Relaxed structures from a DFT study of the aqueous equilibrium [SiO(OH)3]⁻ + C2H2O4 ⇌ [Si(C2O4)(OH)3]⁻ + H2O; ligand, in any protonation state: oxalate

They can include metastable forms and fragments. Learned potentials proposed many of the starting structures.

A dissolved species (2 C, 3 H, 7 O and 1 Si atoms, charge -1, singlet), relaxed in B3LYP-D4 in a continuum of water:
13
pbc="F F F"
Si -0.603 0.272 -0.08
O 3.038 -0.718 -1.13
C 1.944 -0.505 -0.628
O 0.947 0.112 -1.157
C 1.577 -0.971 0.802
O 0.348 -0.61 1.098
O 2.32 -1.581 1.54
O -1.869 0.291 1.065
O -0.377 1.915 -0.23
O -1.372 -0.576 -1.289
H -2.679 0.739 0.782
H -2.288 -0.811 -1.078
H -0.986 2.443 0.306

A dissolved species (2 C, 5 H, 8 O and 1 Si atoms, charge -1, singlet), relaxed in B3LYP-D4 in a continuum of water:
16
pbc="F F F"
Si -1.001 -0.512 0.53
O 0.766 0.376 0.804
C 1.858 0.268 0.145
O 2.69 -0.633 0.245
C 2.124 1.415 -0.869
O 1.073 1.841 -1.534
O 3.237 1.88 -1.033
O -2.558 -1.181 0.326
O -1.376 0.292 1.935
O -0.2 -1.97 0.537
O -0.963 0.377 -0.908
H -2.616 -1.928 -0.285
H -2.283 0.115 2.227
H 0.762 -1.94 0.655
H -1.745 0.283 -1.472
H 0.232 1.316 -1.304

A dissolved species with 12 outer waters (2 C, 27 H, 19 O and 1 Si atoms, charge -1, singlet), relaxed in B3LYP-D4 in a continuum of water:
49
pbc="F F F"
Si 1.101 -0.552 -0.934
O 0.99 0.775 0.197
C 0.444 1.915 -0.147
O 0.405 2.902 0.559
C -0.127 1.822 -1.577
O 0.208 0.719 -2.12
O -0.826 2.715 -2.06
O 2.349 -0.483 -2.017
O -0.234 -1.48 -1.193
O 1.907 -1.506 0.226
H 3.123 -1.046 -1.789
H 1.371 -1.814 0.997
H -0.371 -2.304 -0.648
O -3.183 1.454 -3.021
H -2.359 1.961 -2.864
H -3.108 1.135 -3.933
O -2.76 -0.483 -1.072
H -1.833 -0.787 -1.223
H -2.967 0.14 -1.807
O 4.272 -2.204 -0.901
H 3.49 -2.197 -0.302
H 4.27 -3.083 -1.309
O 1.512 1.856 3.068
H 2.203 1.249 2.714
H 1.219 2.363 2.286
O -3.607 -2.815 0.104
H -3.448 -1.947 -0.339
H -4.029 -2.593 0.947
O -0.926 -3.559 0.335
H -0.575 -3.177 1.171
H -1.89 -3.352 0.334
O -0.731 0.17 3.062
H -1.337 0.53 2.369
H 0.039 0.784 3.088
O 3.427 0.122 1.975
H 2.946 -0.465 1.349
H 3.869 -0.479 2.593
O 0.331 -2.191 2.366
H 0.725 -2.576 3.163
H -0.084 -1.327 2.65
O -2.547 1.069 1.197
H -2.563 1.983 0.837
H -2.618 0.494 0.398
O -2.661 3.611 -0.05
H -3.527 3.672 -0.481
H -2.031 3.443 -0.78
O 3.148 2.134 -2.619
H 2.912 1.199 -2.433
H 4.08 2.205 -2.366
